Relaxed structures: P63/mmc Ti3Al(10-10) on I4/mmm Bi2O2Se(112)

3 cells of Ti3Al(10-10) on 2 of Bi2O2Se(112), with [1-210] along [1-10]; the film is strained by −3.4% and −4.3% in the plane and +4.0% along its normal. The learned potential PET-MAD placed the film on the substrate, for up to three pairs of terminations. DFT then relaxed up to 6 Å on each side of the interface, with the rest of the substrate held and the rest of the film rigid, and the same atoms of each slab alone.

The strained slab of P63/mmc Ti3Al(10-10) alone (18 Al and 54 Ti atoms), relaxed in r2SCAN+rVV10:
72
Lattice="5.4935 0 0 0 13.4016 0 0 0 26.88" pbc="T T F"
Ti 0.859 3.047 6.593
Ti 3.802 3.047 6.593
Ti 0.858 7.515 6.593
Ti 3.802 7.514 6.593
Ti 0.858 11.982 6.593
Ti 3.802 11.981 6.593
Al 2.33 0.814 7.348
Al 2.33 5.281 7.348
Al 2.33 9.748 7.348
Ti 5.077 0.814 7.654
Ti 5.077 5.281 7.654
Ti 5.077 9.748 7.654
Ti 2.33 3.048 8.907
Ti 2.33 7.515 8.907
Ti 2.33 11.982 8.907
Al 5.077 3.047 9.153
Al 5.077 7.514 9.154
Al 5.077 11.982 9.154
Ti 0.956 0.812 10.068
Ti 3.704 0.815 10.068
Ti 0.956 5.28 10.068
Ti 3.704 5.282 10.068
Ti 0.956 9.747 10.068
Ti 3.704 9.749 10.068
Ti 0.956 3.044 11.666
Ti 3.707 3.051 11.668
Ti 0.956 7.511 11.666
Ti 3.707 7.518 11.668
Ti 0.956 11.978 11.666
Ti 3.707 11.985 11.668
Al 5.077 0.813 12.586
Al 5.077 5.281 12.586
Al 5.077 9.748 12.586
Ti 2.33 0.815 12.717
Ti 2.33 5.282 12.717
Ti 2.33 9.749 12.717
Ti 5.079 3.048 14.162
Ti 5.079 7.516 14.162
Ti 5.079 11.983 14.162
Al 2.332 3.049 14.293
Al 2.332 7.516 14.293
Al 2.332 11.983 14.293
Ti 0.957 0.821 15.216
Ti 3.7 0.81 15.213
Ti 0.957 5.288 15.216
Ti 3.7 5.277 15.213
Ti 3.7 9.745 15.213
Ti 0.957 9.755 15.216
Ti 0.956 3.05 16.808
Ti 3.713 3.045 16.806
Ti 0.956 7.517 16.808
Ti 3.713 7.512 16.806
Ti 0.956 11.984 16.808
Ti 3.713 11.979 16.806
Al 2.333 0.814 17.732
Al 2.333 5.281 17.732
Al 2.333 9.748 17.732
Ti 5.08 0.817 17.907
Ti 5.08 5.284 17.907
Ti 5.08 9.752 17.907
Ti 2.335 3.045 19.24
Ti 2.335 7.512 19.24
Ti 2.335 11.979 19.24
Al 5.082 3.05 19.456
Al 5.082 7.517 19.456
Al 5.082 11.985 19.456
Ti 1.034 0.815 20.282
Ti 3.636 0.818 20.284
Ti 1.034 5.282 20.282
Ti 3.636 5.285 20.284
Ti 1.034 9.749 20.282
Ti 3.636 9.752 20.284

The interface (18 Al, 36 Bi, 36 O, 18 Se and 54 Ti atoms), relaxed in r2SCAN+rVV10:
162
Lattice="5.4935 0 0 0 13.4016 0 0 0 50.4" pbc="T T F"
Bi 2.745 0.804 6.736
Bi 2.745 7.505 6.736
Se 5.486 2.231 7.096
O 1.435 5.794 7.073
O 4.054 5.794 7.073
Se 5.486 8.931 7.096
O 1.435 12.495 7.073
O 4.054 12.495 7.073
Bi 2.744 4.15 7.708
Bi 2.744 10.851 7.708
Bi 5.492 6.309 8.659
Bi 5.492 13.009 8.659
Se 2.746 1.183 9.46
O 1.396 4.517 9.478
O 4.093 4.517 9.476
Se 2.746 7.884 9.46
O 1.396 11.218 9.478
O 4.093 11.218 9.476
Bi 0.001 2.854 10.162
Bi 0.001 9.555 10.162
Bi 2.747 5.119 11.257
Bi 2.747 11.819 11.257
Se 0 0.055 11.993
O 1.373 3.405 11.993
O 4.12 3.405 11.993
Se 0 6.756 11.993
O 1.373 10.106 11.993
O 4.12 10.106 11.993
Bi 2.747 1.692 12.729
Bi 2.747 8.393 12.729
Bi 0 3.993 13.763
Bi 0 10.693 13.763
O 1.373 2.279 14.498
O 4.12 2.279 14.498
Se 2.747 5.63 14.498
O 1.373 8.98 14.498
O 4.12 8.98 14.498
Se 2.747 12.33 14.498
Bi 0 0.566 15.234
Bi 0 7.267 15.234
Bi 2.747 2.867 16.268
Bi 2.747 9.568 16.268
O 1.373 1.153 17.004
O 4.12 1.153 17.004
Se 0 4.504 17.004
O 1.373 7.854 17.004
O 4.12 7.854 17.004
Se 0 11.204 17.004
Bi 2.747 6.141 17.739
Bi 2.747 12.842 17.739
Bi 0 1.741 18.773
Bi 0 8.441 18.773
O 1.373 0.027 19.509
O 4.12 0.027 19.509
Se 2.747 3.378 19.509
O 1.373 6.728 19.509
O 4.12 6.728 19.509
Se 2.747 10.079 19.509
Bi 0 5.015 20.245
Bi 0 11.716 20.245
Bi 2.747 0.615 21.279
Bi 2.747 7.316 21.279
Se 0 2.252 22.015
O 1.373 5.602 22.015
O 4.12 5.602 22.015
Se 0 8.953 22.015
O 1.373 12.303 22.015
O 4.12 12.303 22.015
Bi 2.717 3.771 22.757
Bi 2.679 10.629 22.85
Bi 5.482 6.239 23.617
Bi 5.446 12.771 23.826
O 4.141 4.471 24.423
Se 2.832 1.321 24.475
Se 2.833 7.705 24.477
O 1.274 11.11 24.509
O 4.11 11.128 24.488
O 1.359 4.511 24.598
Bi 5.343 2.711 25.191
Bi 5.38 9.579 25.206
Bi 2.793 5.283 26.03
O 4.739 3.883 27
Se 5.456 0.162 27.051
O 4.726 10.098 27.208
Bi 3.137 12.192 27.901
Bi 2.044 7.934 28.041
O 1.398 5.134 28.114
Bi 2.341 2.5 28.162
Se 4.808 7.126 28.497
Ti 5.224 4.482 28.635
Ti 4.9 9.83 28.989
O 0.985 10.891 29.138
Ti 5.008 0.934 29.339
Al 2.247 5.109 29.724
Al 2.225 9.782 29.958
Al 2.32 0.664 30.078
Ti 3.523 7.388 30.689
Ti 0.781 7.463 30.741
Ti 0.764 11.951 30.662
Ti 0.862 2.892 30.841
Ti 3.702 2.996 30.779
Ti 3.695 11.936 30.831
Ti 0.917 5.175 32.211
Ti 3.643 5.18 32.266
Ti 3.685 9.626 32.261
Ti 0.885 0.715 32.397
Ti 3.707 0.754 32.362
Ti 0.886 9.659 32.388
Al 2.257 7.405 33.22
Al 2.28 11.882 33.234
Al 2.28 2.965 33.256
Ti 5.005 7.389 33.332
Ti 5.028 2.977 33.393
Ti 5.004 11.867 33.409
Ti 2.278 0.715 34.822
Ti 2.278 5.182 34.822
Ti 2.278 9.649 34.822
Al 5.025 0.715 34.954
Al 5.025 5.183 34.954
Al 5.025 9.65 34.954
Ti 0.899 2.944 35.873
Ti 3.651 2.954 35.876
Ti 0.899 7.411 35.873
Ti 3.651 7.421 35.876
Ti 0.899 11.878 35.873
Ti 3.651 11.888 35.876
Ti 0.903 0.71 37.495
Ti 3.654 0.717 37.497
Ti 0.903 5.177 37.495
Ti 3.654 5.184 37.497
Ti 0.903 9.644 37.495
Ti 3.654 9.652 37.497
Al 5.024 2.947 38.416
Al 5.024 7.414 38.416
Al 5.024 11.881 38.416
Ti 2.277 2.948 38.546
Ti 2.277 7.415 38.546
Ti 2.277 11.883 38.546
Ti 5.024 0.715 39.966
Ti 5.024 5.182 39.966
Ti 5.024 9.649 39.966
Al 2.277 0.716 40.105
Al 2.277 5.183 40.105
Al 2.277 9.65 40.105
Ti 3.668 2.95 41.042
Ti 3.668 7.417 41.042
Ti 3.668 11.884 41.042
Ti 0.881 2.949 41.051
Ti 0.881 7.416 41.051
Ti 0.881 11.883 41.051
Ti 0.902 0.714 42.61
Ti 3.674 0.716 42.601
Ti 0.902 5.181 42.61
Ti 3.674 5.183 42.601
Ti 0.902 9.648 42.61
Ti 3.674 9.65 42.601
Al 2.282 2.948 43.504
Al 2.282 7.416 43.504
Al 2.282 11.883 43.504
Ti 5.027 2.948 43.684
Ti 5.027 7.415 43.684
Ti 5.027 11.882 43.684

The strained slab of P63/mmc Ti3Al(10-10) alone (18 Al and 54 Ti atoms), relaxed in r2SCAN+rVV10:
72
Lattice="5.4935 0 0 0 13.4016 0 0 0 28" pbc="T T F"
Ti 5.016 0.693 7.006
Ti 5.016 5.16 7.006
Ti 5.016 9.628 7.005
Al 2.269 0.694 7.173
Al 2.269 5.161 7.173
Al 2.269 9.628 7.173
Ti 0.87 2.928 8.033
Ti 3.67 2.927 8.038
Ti 0.87 7.395 8.033
Ti 3.67 7.394 8.038
Ti 0.87 11.862 8.034
Ti 3.67 11.861 8.037
Ti 0.875 0.695 9.675
Ti 3.658 0.693 9.676
Ti 0.875 5.162 9.675
Ti 3.658 5.16 9.677
Ti 0.876 9.629 9.675
Ti 3.658 9.628 9.676
Al 2.266 2.927 10.535
Al 2.266 7.395 10.535
Al 2.266 11.862 10.535
Ti 5.012 2.928 10.73
Ti 5.012 7.395 10.73
Ti 5.012 11.862 10.73
Ti 2.268 0.693 12.138
Ti 2.268 5.161 12.138
Ti 2.268 9.628 12.138
Al 5.016 0.694 12.27
Al 5.016 5.161 12.27
Al 5.016 9.629 12.27
Ti 0.89 2.922 13.189
Ti 3.641 2.933 13.192
Ti 0.89 7.39 13.189
Ti 3.641 7.4 13.192
Ti 0.89 11.857 13.189
Ti 3.641 11.867 13.192
Ti 0.893 0.689 14.811
Ti 3.644 0.696 14.813
Ti 0.893 5.156 14.811
Ti 3.644 5.163 14.813
Ti 0.893 9.623 14.811
Ti 3.644 9.63 14.813
Al 5.014 2.926 15.732
Al 5.014 7.393 15.732
Al 5.014 11.86 15.732
Ti 2.267 2.927 15.862
Ti 2.267 7.394 15.862
Ti 2.267 11.862 15.862
Ti 5.014 0.694 17.282
Ti 5.014 5.161 17.282
Ti 5.014 9.628 17.282
Al 2.267 0.695 17.421
Al 2.267 5.162 17.421
Al 2.267 9.629 17.421
Ti 0.872 2.927 18.367
Ti 3.658 2.929 18.358
Ti 0.872 7.395 18.367
Ti 3.658 7.396 18.358
Ti 0.872 11.862 18.367
Ti 3.658 11.863 18.358
Ti 0.892 0.693 19.926
Ti 3.664 0.695 19.917
Ti 0.892 5.16 19.926
Ti 3.664 5.162 19.917
Ti 0.892 9.627 19.926
Ti 3.664 9.629 19.917
Al 2.272 2.927 20.82
Al 2.272 7.394 20.82
Al 2.272 11.862 20.82
Ti 5.017 2.927 21
Ti 5.017 7.394 21
Ti 5.017 11.861 21
